Relaxed crystal structures

Cs3PO4 (Pnma), relaxed in r2SCAN:
{"group": "Pnma", "cell": {"a": 12.242, "b": 8.931, "c": 6.477}, "sites": [["Cs", "4c", 0.0763, 0.25, 0.1405], ["Cs", "8d", 0.1451, 0.008, 0.6823], ["P", "4c", 0.3876, 0.25, 0.7734], ["O", "4c", 0.2781, 0.25, 0.8954], ["O", "4c", 0.4835, 0.25, 0.9316], ["O", "8d", 0.1054, 0.6069, 0.1379]]}

Hf2O(PO4)2 (Cmce), relaxed in r2SCAN:
{"group": "Cmce", "cell": {"a": 6.61, "b": 8.661, "c": 11.863}, "sites": [["Hf", "8f", 0, 0.2059, 0.0621], ["P", "8f", 0, 0.3934, 0.8527], ["O", "16g", 0.1762, 0.3088, 0.915], ["O", "8f", 0, 0.5639, 0.8771], ["O", "8f", 0, 0.3618, 0.7279], ["O", "4a", 0, 0, 0]]}

LuPO4 (Cmcm), relaxed in r2SCAN:
{"group": "Cmcm", "cell": {"a": 5.355, "b": 8.129, "c": 7.111}, "sites": [["Lu", "4a", 0, 0, 0], ["P", "4c", 0, 0.3593, 0.25], ["O", "8f", 0, 0.2592, 0.0701], ["O", "8g", 0.239, 0.4698, 0.25]]}

LuPO4 (P6222), relaxed in r2SCAN:
{"group": "P6_222", "cell": {"a": 6.759, "c": 6.206}, "sites": [["Lu", "3c", 0.5, 0, 0], ["P", "3d", 0.5, 0, 0.5], ["O", "12k", 0.4419, 0.1417, 0.3471]]}

Ba3(PO4)2 (R-3m), relaxed in r2SCAN:
{"group": "R-3m", "cell": {"a": 5.613, "c": 21.063}, "sites": [["Ba", "3a", 0, 0, 0], ["Ba", "6c", 0, 0, 0.2088], ["P", "6c", 0, 0, 0.4075], ["O", "6c", 0, 0, 0.3345], ["O", "18h", 0.8499, 0.1501, 0.4326]]}

InPO4 (Cmcm), relaxed in r2SCAN:
{"group": "Cmcm", "cell": {"a": 5.334, "b": 8.029, "c": 6.813}, "sites": [["In", "4a", 0, 0, 0], ["P", "4c", 0, 0.3528, 0.25], ["O", "8f", 0, 0.2537, 0.0609], ["O", "8g", 0.2389, 0.4666, 0.25]]}

LuP3O9 (C2221), relaxed in r2SCAN:
{"group": "C222_1", "cell": {"a": 10.83, "b": 8.342, "c": 7.07}, "sites": [["Lu", "4b", 0, 0.1243, 0.25], ["P", "4b", 0, 0.7501, 0.25], ["P", "8c", 0.1782, 0.4849, 0.2086], ["O", "8c", 0.1112, 0.6363, 0.3028], ["O", "8c", 0.1276, 0.3346, 0.2892], ["O", "8c", 0.3125, 0.515, 0.2158], ["O", "8c", 0.0219, 0.8488, 0.0751], ["O", "4a", 0.1254, 0.5, 0]]}
